Relaxed structures: amorphous SiO2/HfO2 with an oxide layer of 75% Tb and 25% W

Each slab has the added oxide between SiO2 below and HfO2 above. Learned potentials melted, quenched and relaxed it. DFT then relaxed only its middle, for up to 12 steps.

A slab (Hf24O111Si24Tb6W2), relaxed in r2SCAN:
167
Lattice="10.5 0 0 0 10.5 0 0 0 30" pbc="T T F"
O 3.919 6.022 5.443
O 6.755 5.609 5.453
O 9.316 6.219 5.46
O 10.026 8.776 5.459
O 8.464 3.611 5.627
O 1.366 6.71 5.626
O 8.96 0.891 5.842
Si 8.218 5.173 6.026
Si 10.4 7.28 6.027
O 2.693 2.35 6.14
Si 5.292 5.45 6.127
O 5.055 3.831 6.194
O 0.951 0.298 6.307
Si 9.948 10.167 6.31
Si 8.991 2.382 6.546
Si 2.692 6.386 6.478
O 4.995 1.237 6.834
Si 4.161 2.634 6.812
O 0.071 2.704 6.819
Si 1.38 1.749 6.905
O 3.12 7.67 7.372
O 5.299 9.043 7.446
O 5.401 6.365 7.494
O 2.547 5.173 7.571
O 8.339 5.241 7.645
O 10.437 7.407 7.658
O 9.418 9.768 7.808
O 8.08 2.36 7.9
Si 5.199 0.071 7.961
Si 4.609 7.704 8.029
O 3.86 3.095 8.334
O 1.715 1.569 8.469
O 6.625 0.3 8.668
Si 9.597 8.398 8.658
O 3.906 0.121 8.939
Si 3.162 4.442 8.898
O 8.208 7.57 8.927
Si 8.342 5.941 9.086
Si 7.531 1.546 9.197
Si 2.625 0.823 9.575
O 4.692 7.871 9.604
O 1.713 4.219 9.735
O 9.72 5.399 9.793
O 3.997 5.391 9.865
O 7.058 5.611 10.036
O 10.492 8.374 9.991
O 6.544 2.459 10.121
O 8.812 1.16 10.17
O 1.819 10.097 10.239
Si 0.403 4.628 10.63
Si 3.995 6.838 10.616
O 3.087 1.854 10.706
Si 1.359 8.674 10.799
O 2.517 7.493 10.864
O 10.166 3.253 11.29
Si 9.292 1.875 11.572
Si 6.502 5.762 11.563
Si 6.408 2.705 11.732
O 5.086 6.598 11.779
O 0.815 5.437 11.963
O 6.19 4.26 12.064
Si 3.478 1.729 12.283
O 7.878 2.253 12.331
O 0.903 8.83 12.34
O 5.11 1.955 12.372
O 7.633 6.495 12.446
O 10.295 1.07 12.575
O 3.113 0.192 12.777
O 2.439 2.635 13.093
Hf 1.316 0.023 13.503
Tb 0.616 6.903 13.649
Tb 0.538 3.614 13.73
O 9.513 5.453 13.98
Si 8.09 6.229 14.006
O 7.861 0.319 14.602
O 1.823 5.254 14.622
O 8.594 7.74 14.568
O 6.909 5.49 14.752
O 1.266 8.956 14.796
O 6.115 8.66 14.914
O 1.951 1.114 15.249
O 10.025 2.664 15.363
W 7.711 9.29 15.447
O 4.228 2.99 15.745
O 4.514 0.234 16.107
Tb 5.537 4.952 16.249
Si 2.178 5.652 16.164
O 3.608 6.448 16.223
W 3.372 1.542 16.25
Tb 8.404 1.878 16.3
O 9.453 9.483 16.315
O 0.933 6.693 16.478
Tb 4.658 8.464 16.581
Hf 0.699 8.604 16.686
O 7.052 3.49 17.062
O 6.222 6.933 17.052
O 7.028 9.935 17.062
O 2.237 4.372 17.165
O 2.384 9.45 17.472
O 2.753 1.695 17.989
O 8.119 1.557 18.638
O 0.316 1.732 18.717
O 0.058 4.826 18.683
O 5.348 4.96 18.705
O 5.3 8.761 18.739
O 0.192 9.04 18.698
O 5.582 1.63 18.842
Hf 1.435 3.481 18.78
Hf 1.506 0.101 18.945
Hf 6.854 3.397 19.049
Hf 6.559 6.903 18.956
Hf 6.829 10.352 19.145
O 7.858 5.427 19.311
O 7.893 8.36 19.322
O 3.05 3.407 20.047
O 2.962 6.572 19.973
O 2.987 0.105 20.214
Hf 9.433 1.667 20.314
Hf 9.559 5.049 20.319
Hf 9.572 8.761 20.344
Hf 4.314 1.677 20.36
Hf 4.17 5.136 20.357
Tb 3.883 8.507 20.361
O 8.307 3.31 20.506
O 8.309 10.461 20.566
O 0.359 3.365 20.802
O 5.553 3.36 20.833
O 5.525 6.815 20.783
O 10.321 6.92 20.795
O 0.358 10.453 20.785
O 5.564 10.477 20.821
O 4.372 1.646 22.477
O 9.622 1.651 22.474
O 4.376 5.147 22.477
O 9.625 5.152 22.476
O 9.629 8.644 22.477
O 4.378 8.652 22.48
O 1.647 1.646 22.67
O 6.897 1.647 22.674
O 1.651 5.147 22.672
O 6.901 5.148 22.671
O 1.656 8.646 22.671
O 6.903 8.645 22.673
Hf 0.533 3.397 22.958
Hf 5.782 3.397 22.961
Hf 0.535 6.897 22.961
Hf 5.787 6.896 22.961
Hf 0.536 10.395 22.957
Hf 5.784 10.395 22.962
Hf 3.118 1.645 24.059
Hf 8.367 1.647 24.059
Hf 3.118 5.144 24.061
Hf 8.37 5.147 24.06
Hf 3.122 8.645 24.062
Hf 8.372 8.646 24.061
O 4.41 3.396 24.429
O 9.66 3.399 24.427
O 4.413 6.894 24.43
O 9.664 6.896 24.433
O 4.413 10.397 24.435
O 9.662 10.399 24.425
O 1.969 3.394 24.487
O 7.22 3.398 24.488
O 1.972 6.897 24.491
O 7.223 6.896 24.49
O 1.971 10.394 24.486
O 7.222 10.395 24.488

A slab (Hf24O111Si24Tb6W2), relaxed in r2SCAN:
167
Lattice="10.5 0 0 0 10.5 0 0 0 30" pbc="T T F"
O 9.346 1.275 5.538
O 10.116 6.56 5.523
O 10.09 9.16 5.454
O 9.196 4.045 5.67
O 2.081 8.043 5.763
Si 0.441 7.893 6.035
O 7.469 5.895 6.204
Si 9.2 10.285 6.23
Si 9.087 5.543 6.315
O 7.614 9.796 6.326
O 4.703 9.292 6.354
O 5.853 1.203 6.52
Si 9.341 2.633 6.459
O 4.55 5.86 6.51
Si 3.198 8.731 6.835
Si 6.062 10.117 6.865
O 5.995 3.833 6.981
Si 6.083 5.442 6.977
O 8.076 2.392 7.438
O 0.166 2.857 7.361
O 2.293 9.936 7.43
Si 6.465 2.39 7.463
O 10.027 10.475 7.635
Si 3.392 6.002 7.712
O 0.282 7.858 7.677
O 1.754 5.787 7.778
O 9.614 5.577 7.891
O 3.493 7.612 7.988
Si 1.002 10.329 8.329
O 6.267 6.156 8.42
Si 0.398 6.431 8.487
O 6.15 9.936 8.482
O 3.85 4.76 8.681
O 1.461 1.271 8.911
Si 0.568 2.601 8.903
O 6.029 2.026 8.981
O 1.443 3.837 9.386
O 1.279 9.345 9.609
Si 6.1 0.551 9.657
O 9.763 2.459 9.929
Si 2.893 4.338 9.933
Si 6.483 6.579 9.996
O 0.247 6.847 10.032
O 7.379 7.938 10.075
O 7.417 0.152 10.518
O 4.825 0.422 10.619
Si 0.448 8.406 10.593
O 9.563 9.201 10.626
O 3.51 3.108 10.829
O 7.281 5.384 10.806
O 2.569 5.59 10.826
O 5.104 6.988 10.81
Si 8.001 9.19 10.896
Si 10.015 2.666 11.526
O 1.093 2.333 11.613
O 9.55 4.224 11.904
O 1.099 8.142 12.024
Si 2.616 2.544 12.059
Si 4.567 0.24 12.201
Si 8.047 4.96 12.199
Si 4.655 7.531 12.298
O 4.161 9.146 12.362
O 7.832 8.992 12.488
O 3.16 1.071 12.55
Tb 1.503 5.856 12.594
O 9.44 1.645 12.681
O 8.425 6.376 12.967
O 3.363 6.906 13.012
O 5.713 0.725 13.169
O 2.424 3.701 13.207
O 7.227 3.988 13.158
O 5.981 7.336 13.216
Si 7.549 7.714 13.421
Tb 2.112 8.848 13.82
Si 10.06 1.181 14.157
Tb 6.62 2.277 14.344
O 0.173 10.181 14.441
O 1.082 7.083 14.534
O 0.8 2.19 14.595
O 4.108 2.708 14.841
O 7.925 8.048 14.944
O 8.725 1.227 15.111
O 4.039 8.541 15.114
W 2.43 3.031 15.186
O 5.245 5.928 15.62
O 2.13 4.695 15.742
O 9.665 5.11 16.018
Hf 0.726 6.241 16.276
Tb 7.878 6.233 16.293
W 4.524 7.348 16.333
Tb 9.151 9.784 16.279
O 6.374 2.587 16.458
O 2.392 2.155 16.8
O 9.735 7.681 16.807
O 2.671 7.258 16.873
O 6.098 8.116 16.893
O 10.051 0.468 18.003
Hf 6.106 2.902 18.3
O 7.77 4.156 18.331
O 4.329 4.079 18.4
O 0.817 6.367 18.432
O 4.572 6.709 18.4
O 7.815 6.707 18.505
O 7.969 9.196 18.504
Tb 9.463 2.573 18.567
O 0.958 3.627 18.617
O 0.921 8.882 18.64
O 4.242 9.135 18.607
Hf 2.817 2.738 18.719
Hf 2.593 7.781 18.884
Hf 9.661 7.757 18.886
Hf 6.174 8.036 18.947
O 7.413 1.543 19.018
O 4.641 1.582 19.006
O 2.326 1.087 19.779
Hf 0.679 10.457 19.913
Hf 0.833 5.074 20.042
Hf 4.455 5.306 20.044
Hf 8.053 0.04 20.06
Hf 7.842 5.256 20.052
Hf 4.141 10.476 20.052
O 2.643 6.347 20.244
O 9.628 6.372 20.313
O 9.685 1.22 20.399
O 6.101 3.963 20.448
O 6.127 6.57 20.382
O 6.109 9.53 20.429
O 2.701 3.861 20.502
O 9.533 3.919 20.463
O 9.603 9.106 20.505
O 2.569 9.166 20.549
O 0.841 5.077 22.163
O 4.357 5.074 22.165
O 7.845 5.08 22.166
O 0.846 10.33 22.166
O 4.358 10.324 22.171
O 7.858 10.329 22.168
O 4.349 2.548 22.355
O 0.847 2.554 22.357
O 7.847 2.553 22.359
O 0.852 7.804 22.353
O 4.354 7.801 22.358
O 7.853 7.802 22.363
Hf 2.598 3.667 22.644
Hf 6.098 3.671 22.649
Hf 9.596 3.672 22.647
Hf 2.603 8.92 22.65
Hf 6.105 8.92 22.652
Hf 9.602 8.924 22.65
Hf 0.847 1.087 23.748
Hf 4.351 1.086 23.75
Hf 7.85 1.086 23.75
Hf 0.849 6.337 23.743
Hf 4.352 6.334 23.747
Hf 7.851 6.334 23.751
O 2.599 5.044 24.109
O 6.1 5.045 24.123
O 9.596 5.046 24.119
O 2.6 10.295 24.117
O 6.106 10.296 24.121
O 9.603 10.296 24.124
O 2.599 2.236 24.175
O 6.096 2.237 24.178
O 9.597 2.238 24.177
O 2.6 7.484 24.175
O 6.1 7.486 24.18
O 9.605 7.487 24.177

A slab (Hf24O111Si24Tb6W2), relaxed in r2SCAN:
167
Lattice="10.5 0 0 0 10.5 0 0 0 30" pbc="T T F"
O 8.869 8.301 5.419
O 10.175 5.834 5.54
O 0.759 0.532 5.676
O 0.396 3.266 5.722
O 6.502 7.397 5.666
O 6.655 10.052 5.669
O 6.299 2.237 5.805
O 8.28 4 5.82
O 0.887 8.255 5.981
Si 10.03 7.358 6.106
Si 7.415 8.677 6.063
Si 9.808 4.388 6.214
O 5.803 4.938 6.218
Si 6.811 3.659 6.412
Si 0.844 1.93 6.527
Si 6.358 0.833 6.65
Si 0.954 9.727 6.662
Si 6.037 6.415 6.861
O 2.39 1.992 7.09
O 2.43 9.941 7.33
O 4.859 0.7 7.366
O 7.738 0.859 7.548
O 4.779 7.23 7.503
O 10.222 1.77 7.726
O 9.678 7.114 7.67
O 7.6 8.695 7.705
O 10.159 9.803 7.684
Si 3.263 0.778 7.8
O 9.866 4.404 7.829
O 6.827 3.411 8.008
O 7.197 6.24 8.02
Si 9.21 0.554 8.195
Si 8.287 7.394 8.438
O 2.878 5.903 8.57
O 4.265 3.652 8.827
Si 3.914 7.117 8.846
Si 5.811 3.297 9.26
O 1.602 3.763 9.267
Si 0.022 4.194 9.286
O 3.054 8.411 9.293
O 3.138 1.008 9.374
Si 3.007 4.513 9.434
O 8.992 0.166 9.745
O 5.922 1.735 9.714
O 8.581 7.428 10.017
O 9.742 3.053 10.145
O 10.416 5.551 10.102
O 4.895 6.781 10.09
O 0.62 7.988 10.357
O 6.2 4.155 10.593
Si 2.092 8.496 10.614
Si 9.958 6.933 10.812
Si 2.942 0.822 10.963
Si 5.894 1.029 11.148
O 3.324 4.957 11.054
O 2.033 9.998 11.184
O 6.909 10.285 11.336
Si 8.586 10.421 11.302
O 4.471 0.283 11.434
Si 4.074 6.377 11.438
Si 9.478 2.813 11.716
O 2.932 7.547 11.681
O 2.565 2.114 11.757
O 8.935 1.339 11.984
Si 6.587 3.695 12.124
O 8.22 3.782 12.219
O 9.145 9.264 12.201
O 6.126 2.141 12.277
O 9.877 6.673 12.366
O 5.059 6.704 12.65
O 0.089 3.21 12.783
Tb 4.938 8.98 12.845
O 5.989 4.471 13.358
Tb 2.21 3.348 13.549
Tb 9.262 8.002 13.966
O 3.299 9.31 14.002
O 8.039 6.171 14.219
Tb 9.208 4.222 14.362
O 6.294 8.405 14.401
Hf 6.079 6.198 14.484
O 3.338 2.278 14.873
O 0.782 7.451 14.936
O 0.79 4.545 15.053
O 4.109 6.631 15.188
O 8.633 2.197 15.261
Hf 2.641 8.203 15.435
O 6.124 0.654 15.694
O 8.403 9.903 15.943
O 5.493 4.765 16.012
O 8.944 5.049 16.429
Hf 0.496 5.962 16.432
Hf 6.225 9.159 16.409
W 7.794 1.241 16.5
Tb 4.586 2.241 16.548
O 6.854 7.097 16.521
O 4.249 8.993 16.786
O 1.59 9.195 16.822
W 4.025 5.533 16.88
O 2.453 6.566 16.884
O 9.432 7.392 16.906
Si 8.191 6.334 17.096
O 3.208 4.013 17.158
O 6.827 2.615 17.299
Tb 9.95 9.455 17.668
O 8.989 1.033 17.938
O 6.823 10.255 18.012
O 3.969 0.917 18.335
Hf 2.876 9.725 18.31
O 0.602 5.662 18.367
O 4.778 6.002 18.436
O 7.778 5.857 18.603
O 1.069 0.055 18.802
Hf 6.718 4.011 19.267
O 4.938 3.219 19.429
O 8.703 8.773 19.472
O 3.313 8.334 19.588
Hf 7.827 0.446 19.747
O 7.688 2.486 19.816
O 0.904 3.187 19.805
Hf 0.866 5.11 20.161
Hf 0.834 1.338 20.304
Hf 4.488 1.508 20.252
Hf 4.439 6.908 20.308
Hf 7.908 7.121 20.314
O 6.13 7.936 20.311
O 6.044 0.385 20.704
O 6.285 5.378 20.729
O 9.6 0.484 20.761
O 2.715 0.652 20.751
O 2.735 5.638 20.754
O 9.559 5.723 20.797
O 0.898 1.646 22.419
O 4.401 1.641 22.419
O 7.906 1.645 22.423
O 0.901 6.896 22.431
O 4.403 6.891 22.428
O 7.909 6.894 22.427
O 0.905 4.369 22.627
O 4.401 4.365 22.617
O 7.906 4.368 22.622
O 0.905 9.616 22.619
O 4.406 9.614 22.613
O 7.91 9.616 22.617
Hf 2.656 0.231 22.899
Hf 6.157 0.232 22.902
Hf 9.657 0.235 22.905
Hf 2.654 5.483 22.915
Hf 6.154 5.482 22.908
Hf 9.655 5.485 22.916
Hf 0.903 2.893 24.009
Hf 4.402 2.893 24.004
Hf 7.904 2.896 24.009
Hf 0.906 8.15 24.014
Hf 4.407 8.148 24.009
Hf 7.908 8.148 24.01
O 2.651 1.6 24.37
O 6.153 1.601 24.375
O 9.653 1.603 24.38
O 2.655 4.042 24.442
O 6.15 4.042 24.432
O 9.653 4.045 24.441
O 2.656 6.854 24.385
O 6.159 6.852 24.38
O 9.655 6.855 24.389
O 2.659 9.297 24.432
O 6.157 9.294 24.43
O 9.657 9.299 24.437

A slab (Hf24O111Si24Tb6W2), relaxed in r2SCAN:
167
Lattice="10.5 0 0 0 10.5 0 0 0 29" pbc="T T F"
O 4.819 0.511 5.041
O 2.461 5.691 5.205
O 5.513 8.206 5.193
O 7.657 6.452 5.346
O 1.726 8.403 5.308
O 7.354 10.024 5.309
O 10.147 10.12 5.281
O 2.208 0.648 5.369
O 3.628 3.132 5.395
O 5.112 5.533 5.382
O 10.402 6.494 5.575
Si 5.764 9.775 5.636
Si 3.611 1.467 5.718
Si 3.704 4.766 5.808
Si 6.106 6.777 5.785
Si 1.471 6.856 5.842
Si 1.202 9.896 5.788
Si 8.765 9.824 6.126
Si 8.962 6.721 6.317
O 8.879 8.307 6.722
O 5.441 9.821 7.243
O 8.666 0.412 7.315
O 3.866 1.414 7.318
O 3.632 4.993 7.428
O 6.324 6.992 7.39
O 1.096 9.805 7.392
O 8.414 3.063 7.463
O 1.766 6.825 7.451
O 8.94 5.704 7.596
Si 5.03 0.634 8.135
Si 7.987 1.631 8.112
O 6.371 1.542 8.185
Si 3.048 6.274 8.273
Si 8.961 4.293 8.393
O 4.09 7.516 8.471
O 0.04 3.918 8.754
Si 5.691 7.352 8.807
Si 0.925 10.373 8.842
O 0.961 1.474 8.965
O 10.068 9.674 9.332
O 8.901 1.797 9.505
O 6.472 8.623 9.456
O 4.545 0.067 9.572
O 7.889 4.359 9.636
Si 10.414 2.487 9.693
O 2.138 9.725 9.673
O 2.539 6.053 9.809
O 5.897 6.095 9.832
Si 3.395 10.011 10.592
Si 7.024 5.268 10.661
O 0.642 7.728 10.739
Si 10.127 8.998 10.786
Si 7.029 9.011 10.936
Si 2.077 7.035 11.031
O 8.587 8.671 11.088
O 3.45 8.269 11.246
O 0.264 2.627 11.272
O 8.166 6.225 11.297
O 6.868 0.067 11.379
O 3.287 0.475 11.809
O 0.234 10.129 11.752
O 6.247 4.448 11.889
O 6.1 8.13 11.919
O 1.978 6.259 12.386
Si 4.624 7.928 12.549
O 8.481 1.753 12.711
Si 8.75 6.237 12.808
O 4.581 6.336 12.841
Si 7.287 0.642 12.86
Hf 10.478 1.184 12.861
O 3.806 3.773 13.019
O 9.603 4.863 12.999
Tb 1.391 4.291 13.086
Si 5.066 4.793 13.075
O 9.487 7.617 13.328
Tb 3.75 1.513 13.621
O 1.528 2.062 13.642
O 4.356 9.109 13.576
O 6.052 1.301 13.658
O 7.476 6.047 13.752
O 7.755 9.871 13.803
Tb 7.953 3.726 14.062
O 10.343 10.095 14.315
O 5.811 4.522 14.54
W 9.305 8.716 14.846
O 9.151 2.106 15.121
O 0.988 4.731 15.135
Tb 5.845 9.554 15.152
O 5.214 7.427 15.296
O 7.712 8.005 15.55
O 4.132 0.657 15.67
Hf 6.694 6.178 15.692
O 8.589 5.096 15.934
O 10.377 7.666 15.862
O 8.858 10.067 16.377
Hf 0.023 5.651 16.451
W 9.121 1.31 16.706
Tb 3.688 7.393 16.875
O 0.227 1.785 17.261
O 5.404 5.874 17.326
O 7.677 2.11 17.444
O 2.025 6.048 17.386
O 5.139 9.306 17.373
Hf 3.789 0.392 17.58
O 2.451 9.308 17.666
O 10.499 5.061 18.447
O 7.435 8.626 18.519
O 5.274 1.597 18.63
O 2.666 1.761 18.658
O 7.516 5.2 18.715
O 9.045 0.508 19.038
O 3.979 7.416 19.106
Hf 5.636 5.432 19.236
O 3.814 4.355 19.318
Hf 1.966 5.358 19.27
Hf 5.602 8.829 19.317
Tb 0.419 1.809 19.452
Hf 7.414 1.852 19.485
Hf 2.388 8.866 19.638
O 4.005 10.085 19.741
O 8.975 3.112 19.841
Hf 9.027 5.223 19.846
Hf 4.024 2.424 19.906
Hf 8.671 9.072 19.852
O 9.324 7.227 19.964
O 6.1 3.443 20.202
O 1.33 3.657 20.235
O 1.485 7.071 20.167
O 1.057 10.303 20.197
O 6.749 10.445 20.238
O 6.227 7.066 20.26
O 2.596 1.791 21.805
O 7.849 1.792 21.823
O 2.592 5.29 21.805
O 7.844 5.295 21.823
O 2.598 8.805 21.806
O 7.853 8.801 21.823
O 0.067 1.792 22.01
O 5.323 1.794 22.015
O 0.064 5.291 22.006
O 5.318 5.296 22.009
O 0.07 8.793 22.011
O 5.324 8.797 22.015
Hf 1.184 0.044 22.292
Hf 6.438 0.045 22.309
Hf 1.18 3.542 22.289
Hf 6.434 3.544 22.305
Hf 1.179 7.042 22.288
Hf 6.434 7.045 22.306
Hf 3.844 1.793 23.396
Hf 9.101 1.789 23.406
Hf 3.842 5.293 23.393
Hf 9.098 5.29 23.405
Hf 3.846 8.797 23.394
Hf 9.103 8.792 23.406
O 2.553 0.048 23.767
O 4.993 0.044 23.828
O 7.807 0.044 23.785
O 10.25 0.041 23.826
O 2.549 3.545 23.762
O 4.989 3.546 23.823
O 7.803 3.543 23.779
O 10.246 3.541 23.824
O 2.55 7.046 23.757
O 4.989 7.044 23.825
O 7.804 7.044 23.779
O 10.246 7.038 23.821

A slab (Hf24O111Si24Tb6W2), relaxed in r2SCAN:
167
Lattice="10.5 0 0 0 10.5 0 0 0 30" pbc="T T F"
O 3.032 5.545 5.414
O 1.016 7.548 5.449
O 3.666 2.724 5.491
O 10.329 9.98 5.639
O 8.821 7.913 5.715
O 6.169 8.656 5.839
O 4.324 0.111 5.875
O 1.853 0.997 6.022
O 9.912 2.078 6.135
O 6.963 6.157 6.079
Si 2.386 6.914 6.096
O 3.54 8.05 6.077
Si 10.304 8.427 6.117
Si 3.625 4.202 6.18
Si 3.38 1.358 6.343
Si 7.364 7.682 6.383
Si 4.714 9.126 6.42
Si 0.332 0.782 6.458
O 5.187 4.408 6.548
O 7.902 3.769 6.567
O 10.488 4.592 6.859
Si 6.7 4.818 6.925
Si 9.413 3.357 7.003
O 2.556 3.998 7.404
O 1.871 6.428 7.58
O 10.494 8.426 7.748
Si 1.29 4.928 7.816
O 3.558 1.579 7.949
O 7.48 7.823 7.982
O 4.841 9.188 8.021
O 0.295 0.471 8.061
O 6.757 5.049 8.536
O 9.469 2.91 8.563
Si 10.331 9.633 8.837
Si 4.457 2.03 9.17
O 4.723 3.605 9.163
O 8.744 9.714 9.213
O 5.633 0.921 9.278
O 0.823 4.615 9.329
Si 7.723 8.472 9.422
Si 5.153 9.859 9.468
Si 5.893 4.527 9.819
Si 10.395 3.372 9.867
O 6.368 9.031 10.093
O 0.531 9.448 10.25
O 8.265 7.292 10.361
O 3.613 1.912 10.49
O 3.89 9.822 10.492
O 0.976 2.327 10.561
O 4.87 5.473 10.697
O 6.88 3.882 10.913
O 9.451 3.768 11.078
Si 2.379 2.332 11.372
O 2.733 3.921 11.831
Si 0.438 8.962 11.798
Si 8.136 4.09 11.972
Si 3.959 5.047 11.966
Si 8.568 7.184 11.962
O 10.175 7.566 12.036
Si 3.186 9.955 11.956
O 2.011 8.857 12.078
O 2.557 0.968 12.363
O 8.282 5.653 12.395
O 3.73 6.451 12.706
O 7.683 8.186 12.821
O 10.317 10.07 12.807
O 4.883 4.144 13.044
O 4.202 9.264 13.045
O 8.009 3.189 13.282
Si 3.895 7.768 13.696
Si 10.196 0.114 14.324
O 0.129 1.669 14.534
O 2.477 7.695 14.451
W 4.478 3.422 14.665
O 5.159 7.605 14.731
O 8.646 0.113 14.831
Tb 7.409 8.718 14.838
O 5.444 1.957 14.961
O 2.824 2.982 15.039
O 9.359 7.58 15.065
Tb 8.637 2.558 15.252
O 0.745 9.872 15.393
O 8.513 4.856 15.69
O 4.898 4.637 15.861
Hf 1.238 7.873 15.94
O 0.457 5.995 16.242
Tb 1.494 1.44 16.342
W 9.128 6.335 16.401
Tb 5.029 6.762 16.735
O 7.375 7.17 16.706
O 6.561 10.001 16.733
O 3.541 0.555 16.767
Hf 5.422 1.13 16.93
O 10.259 2.815 16.94
O 6.945 2.605 17.08
O 2.907 7.759 17.06
O 10.246 8.159 17.455
O 9.194 5.573 18.309
O 1.881 2.478 18.494
Tb 3.37 9.305 18.527
O 4.865 2.532 18.559
Hf 10.494 3.714 18.642
O 4.989 5.093 18.55
O 5.408 8.01 18.59
O 8.643 0.142 18.744
Hf 6.905 9.401 18.698
O 1.319 10.3 18.663
O 5.237 0.098 18.761
Hf 6.669 3.66 18.769
O 1.689 5.044 18.755
O 8.58 3.166 19.142
Hf 3.316 3.813 19.141
Hf 10.1 9.176 19.103
O 8.18 8.07 19.523
O 3.051 7.635 19.998
Hf 1.616 1.144 20.235
Hf 8.812 6.279 20.198
Tb 5.031 6.575 20.216
Hf 8.624 1.442 20.308
O 0.01 2.36 20.259
Hf 1.629 6.346 20.317
O 0.058 7.591 20.269
Hf 5.007 1.251 20.378
O 6.684 2.417 20.393
O 7.012 5.299 20.456
O 3.311 2.441 20.621
O 10.371 5.049 20.744
O 6.833 10.335 20.701
O 3.359 10.391 20.686
O 3.36 5.084 20.768
O 10.342 10.423 20.811
O 1.623 1.016 22.406
O 5.13 1.018 22.401
O 8.633 1.012 22.41
O 1.619 6.264 22.406
O 5.128 6.263 22.402
O 8.625 6.263 22.406
O 1.623 3.739 22.594
O 5.126 3.742 22.595
O 8.624 3.735 22.595
O 1.627 8.991 22.597
O 5.131 8.993 22.585
O 8.633 8.988 22.597
Hf 3.374 4.859 22.887
Hf 6.877 4.86 22.889
Hf 10.373 4.858 22.887
Hf 3.38 10.111 22.884
Hf 6.884 10.111 22.884
Hf 10.38 10.111 22.895
Hf 1.626 2.275 23.986
Hf 5.128 2.276 23.984
Hf 8.626 2.274 23.99
Hf 1.624 7.525 23.986
Hf 5.127 7.528 23.979
Hf 8.626 7.523 23.988
O 3.382 0.987 24.351
O 6.878 0.987 24.353
O 10.381 0.986 24.366
O 3.375 3.428 24.415
O 6.875 3.428 24.419
O 10.374 3.426 24.415
O 3.375 6.239 24.352
O 6.878 6.237 24.358
O 10.374 6.234 24.358
O 3.381 8.678 24.409
O 6.875 8.679 24.409
O 10.377 8.676 24.422
